Relaxed surfaces of Ca3NbO6 (R-3)

Miller indices refer to the conventional cell with roughly a = 9.6 Å, c = 11.2 Å. A slab's termination, or an adsorbate's site, needn't be the most stable one. Unless it was free, the lattice is the bulk crystal's, which may come from another functional.

A (10-10) slab (24 Ca, 8 Nb and 48 O atoms, net moment 4 μB), relaxed in r2SCAN:
80
Lattice="9.4789 0 0 0 11.0466 0 0 0 26.1869" pbc="T T F"
O 0.745 0.635 7.796
O 9.132 10.909 7.785
O 3.545 8.305 7.935
O 8.555 4.637 8.039
Ca 1.677 9.395 8.199
O 3.128 3.675 8.479
Ca 8.408 2.235 8.62
O 6.137 2.547 8.556
O 6.348 8.386 8.634
Ca 7.021 6.277 8.685
Nb 4.774 3.528 9.288
Nb 4.636 9.069 9.253
O 3.218 10.516 9.331
Ca 2.324 1.563 9.535
Ca 0.919 4.955 9.451
Ca 7.908 9.673 9.861
O 5.452 5.156 9.973
O 0.6 8.634 10.029
O 0.532 2.895 10.079
O 8.513 6.126 10.254
O 8.36 0.792 10.38
O 5.775 10.238 10.464
O 4.242 2.44 10.682
O 4.057 8.169 10.779
Ca 6.211 1.235 11.132
O 1.62 6.102 11.26
Ca 3.861 6.07 11.436
Nb 0.053 7.394 11.542
Ca 2.341 9.78 11.475
O 1.644 0.862 11.55
Nb 9.387 1.885 11.754
O 7.915 8.502 11.819
O 7.709 2.923 11.928
Ca 7.174 5.112 12.006
Ca 5.648 8.835 12.396
Ca 3.263 2.25 12.795
O 1.022 8.489 12.831
O 5.48 6.594 12.934
O 8.925 6.17 12.983
O 0.963 2.928 13.078
O 3.777 4.436 13.109
O 5.293 1.195 13.204
O 8.738 0.771 13.253
Ca 1.476 5.114 13.392
O 3.718 9.922 13.356
Ca 8.57 9.576 13.791
Ca 7.044 2.253 14.181
O 6.509 4.442 14.259
Nb 4.832 5.48 14.433
O 6.303 9.909 14.368
O 3.096 6.502 14.637
Nb 4.686 11.017 14.645
Ca 2.399 8.631 14.712
Ca 0.878 1.295 14.751
O 3.12 1.262 14.927
Ca 8.008 6.13 15.055
O 0.683 10.242 15.408
O 0.497 4.925 15.505
O 8.444 8.173 15.723
O 5.858 6.572 15.807
O 5.706 1.238 15.933
O 4.208 4.47 16.108
O 8.766 2.209 16.214
O 4.14 9.777 16.158
Ca 6.311 8.738 16.326
Ca 3.82 2.409 16.736
Ca 2.416 5.802 16.652
Nb 9.445 3.837 16.899
O 1.522 7.895 16.856
Nb 0.103 9.342 16.934
Ca 7.197 1.087 17.502
O 8.082 4.818 17.631
Ca 5.811 5.129 17.567
O 7.871 10.025 17.553
O 1.612 3.689 17.708
Ca 3.063 9.016 17.988
O 5.664 2.727 18.148
O 1.195 10.106 18.251
O 3.994 6.73 18.391
O 5.087 7.502 18.402

A (21-31) slab (24 Ca, 8 Nb and 48 O atoms, net moment 3.9 μB), relaxed in r2SCAN with the first 32 atoms held:
80
Lattice="6.5961 0 0 -0.6443 14.5417 0 0 0 26.8728" pbc="T T F"
O 3.484 1.653 11.335
O -0.053 3.658 11.283
O 4.28 5.218 11.43
O 4.546 10.122 11.81
Ca -0.295 11.586 12.04
O 2.14 11.783 11.958
O 5.247 13.704 12.052
Ca 1.324 2.075 12.227
Ca 2.91 13.928 12.248
Nb 2.654 9.908 12.409
Ca 4.627 3.198 12.592
Ca 2.397 5.887 12.571
O 0.061 6.112 12.767
Ca 5.603 8.229 12.778
O 3.167 8.032 12.861
O 0.762 9.693 13.009
O 1.672 0.056 13.389
O 6.005 1.616 13.536
O 2.468 3.621 13.484
Nb 5.737 14.24 13.903
O 3.055 10.318 14.322
O -0.483 12.322 14.27
O 3.85 13.882 14.417
O 4.761 4.245 14.797
O 2.355 5.906 14.945
Ca -0.081 5.709 15.028
O 5.462 7.827 15.039
Ca 3.125 8.051 15.235
Ca 0.895 10.74 15.214
Nb 2.869 4.031 15.397
Ca 2.612 0.01 15.558
Ca 4.198 11.863 15.579
O -0.507 12.113 6.603
O 2.505 2.236 7.776
Nb 5.719 11.268 8.093
O -0.314 9.499 8.287
O 3.041 7.384 8.503
O 3.914 11.069 8.505
O 2.532 3.265 8.616
O 4.921 1.567 8.9
Ca 0.036 2.982 9.075
O 5.63 4.972 9.082
Ca 3.417 5.33 9.308
Ca 0.984 8.025 9.303
Nb 3.217 1.124 9.576
Ca 4.288 8.997 9.65
O -0.084 12.217 9.588
Ca 2.169 11.698 9.68
O 1.253 1.155 9.835
O 2.981 13.881 9.837
Ca 5.472 14.222 9.865
O 1.455 5.913 10.331
O 5.728 7.46 10.527
O 2.19 9.489 10.494
Nb 6.19 5.609 10.986
Ca 5.809 2.319 15.634
O 0.277 0.235 15.827
O 0.954 3.735 15.877
O 3.446 2.159 15.958
O 1.217 8.753 16.374
O 2.081 12.241 16.469
O 5.521 10.292 16.579
Nb 5.965 8.436 16.9
O 6.286 6.32 17.35
O 3.957 8.037 17.503
O 2.976 4.332 17.6
Ca 0.766 4.407 17.902
Ca 4.286 6.003 18.039
O 4.347 13.04 17.981
Ca -0.375 14.323 18.037
O 2.638 0.045 18.114
Ca 3.379 2.132 18.1
O 5.678 2.756 18.209
Nb 2.411 12.638 18.251
Ca 2.12 9.135 18.386
O 0.311 2.168 18.64
O -0.119 8.928 18.722
Ca 5.4 11.044 18.746
O 0.62 12.425 18.943
O 3.07 11.007 19.074

A (11-20) slab (18 Ca, 6 Nb and 36 O atoms, net moment 1.8 μB), relaxed in r2SCAN with the first 20 atoms held:
60
Lattice="6.5961 0 0 -0.4295 9.1651 0 0 0 28.5534" pbc="T T F"
Ca 4.842 2.882 12.249
Ca 1.539 1.701 12.271
O 2.683 3.572 12.956
O 5.677 8.055 13.055
Ca 3.34 8.33 13.166
O 2.57 6.209 13.592
O 6.22 1.693 13.658
Ca 0.134 6.049 13.734
O 1.887 0.17 14.027
O 4.976 4.59 13.993
Nb 0 0 14.63
Nb 3.083 4.583 14.63
O 4.28 8.995 15.233
O 1.191 4.575 15.266
Ca 6.033 3.116 15.526
O -0.053 7.472 15.602
O 3.597 2.956 15.668
Ca 2.827 0.835 16.093
O 0.49 1.11 16.205
O 3.484 5.593 16.304
Ca 1.382 6.022 7.839
Ca 4.677 7.629 7.752
O 2.613 7.7 8.199
O 2.5 1.257 8.408
O 5.758 3.456 8.398
O 6.066 6.287 8.754
Ca 0.308 1.533 9.037
O 5.19 0.079 9.071
Ca 3.579 3.074 9.104
O 1.76 4.516 9.273
Nb 2.709 9.125 9.741
Nb 6.333 4.514 9.956
O 0.937 9.132 10.492
O 4.532 4.5 10.62
Ca 5.786 7.705 10.799
O 0.15 2.871 10.885
O 3.389 7.685 10.942
O 3.604 1.436 10.962
Ca 2.609 5.5 11.371
O 0.319 5.754 11.379
Ca 4.655 7.365 16.787
Ca 1.324 6.255 16.874
Ca 3.598 3.767 17.781
O 2.631 8.122 17.752
O 5.891 3.581 17.927
O 2.828 1.662 18.255
Ca 0.383 1.641 18.48
O 6.023 6.519 18.493
O 1.682 4.694 18.811
Nb 3.264 0.116 19.177
Nb 6.114 4.871 19.427
O 5.133 0.313 19.504
O 1.241 3.614 19.737
O 4.383 4.528 19.977
O 1.651 0.104 20.151
Ca 6.099 7.866 20.423
O 3.084 7.373 20.502
Ca 2.456 5.207 20.92
O 0.245 5.764 20.978
O 3.946 7.121 21.486

A (14-50) slab (36 Ca, 12 Nb and 72 O atoms, net moment 8 μB), relaxed in r2SCAN:
120
Lattice="11.0466 0 0 3.6822 14.4793 0 0 0 24.8992" pbc="T T F"
O 11.005 7.688 7.2
O 4.211 8.054 7.636
O 10.3 0.136 7.686
O 4.398 1.155 7.678
O 6.263 10.723 7.664
O 12.024 10.665 7.673
O 4.196 14.188 7.689
O 9.984 13.069 7.766
Ca 5.24 3.278 7.858
Ca 9.924 5.379 7.92
Ca 2.224 6.903 8.016
Ca 8.37 11.513 8.131
O 12.054 5.001 8.242
Ca 12.312 12.895 8.234
O 8.706 3.56 8.274
Nb 11.124 9.193 8.261
Ca 2.215 1.305 8.442
Nb 5.381 9.247 8.418
O 6.249 5.09 8.503
O 3.313 3.286 8.952
O 9.5 9.707 9.086
Ca 5.909 0.265 9.42
Ca 4.943 12.429 9.446
O 6.51 8.281 9.533
O 12.298 8.51 9.519
Ca 9.576 1.794 9.558
O 0.732 2.563 9.633
O 6.375 2.559 9.576
Nb 7.543 4.218 9.698
O 4.445 10.116 9.732
O 8.82 5.81 9.796
Nb 1.75 4.244 9.855
O 2.86 5.952 9.9
O 13.837 12.552 9.875
O 11.791 14.311 9.906
Ca 5.091 6.338 10.032
O 8.495 12.64 9.951
O 6.074 14.313 10.054
Ca 8.635 7.93 10.367
Ca 13.366 10.406 10.391
O 8.682 3.296 11.042
O 2.918 3.195 11.236
O 6.329 4.879 11.225
O 11.742 11.692 11.347
O 6.133 11.853 11.318
O 4.839 0.56 11.433
O 11.872 4.917 11.388
Ca 9.597 11.068 11.411
Nb 12.771 13.446 11.404
Nb 7.301 13.493 11.431
O 10.204 0.586 11.51
Ca 12.52 7.184 11.469
Ca 1.289 1.346 11.635
Ca 5.187 2.865 11.574
Ca 6.001 9.561 11.604
Ca 9.65 5.209 11.983
O 10.327 7.552 11.971
O 4.9 7.539 12.056
O 8.169 9.262 12.107
O 2.525 9.123 12.193
O 8.522 12.596 12.707
O 13.924 12.457 12.792
O 6.147 14.18 12.843
Ca 8.761 2.031 12.916
O 11.766 14.167 12.928
Ca 2.178 4.375 13.325
Ca 6.075 5.894 13.264
Ca 5.045 12.158 13.296
Ca 5.891 0.055 13.43
O 8.207 6.654 13.389
O 6.539 2.322 13.512
O 2.525 6.679 13.466
Nb 3.745 8.226 13.468
Nb 9.323 8.273 13.495
Ca 12.496 10.651 13.488
O 4.914 9.866 13.581
O 10.351 10.027 13.552
O 1.036 2.361 13.674
O 4.446 4.044 13.664
O 9.729 3.943 13.857
Ca 8.727 11.313 14.508
Ca 13.458 13.789 14.532
O 4.973 7.406 14.845
Ca 2.273 0.902 14.867
O 2.551 9.079 14.948
O 4.505 1.287 14.999
Nb 5.614 2.996 15.044
O 10.302 7.408 14.993
O 8.256 9.167 15.024
O 9.591 1.429 15.103
Nb 10.867 3.022 15.202
O 6.601 11.603 15.168
O 6.632 4.677 15.266
O 12.036 4.681 15.323
Ca 8.835 5.445 15.341
O 9.795 13.209 15.381
O 4.536 13.438 15.366
Ca 12.502 6.975 15.479
Ca 6.103 9.29 15.453
O 12.594 12.012 15.814
O 4.052 3.953 15.947
O 1.115 2.149 16.396
Ca 5.149 5.935 16.457
Nb 5.665 12.472 16.482
O 9.705 3.679 16.625
Nb 10.969 12.526 16.639
O 6.357 2.239 16.657
Ca 9.781 8.824 16.666
Ca 2.677 10.206 16.768
Ca 5.14 0.337 16.883
Ca 8.487 1.86 16.979
Ca 2.124 3.961 17.041
O 12.109 8.65 17.133
O 2.967 6.084 17.221
O 8.111 7.104 17.214
O 6.85 7.531 17.21
O 4.783 10.996 17.235
O 10.069 11.054 17.226
O 6.836 13.665 17.263
O 11.088 14.031 17.699
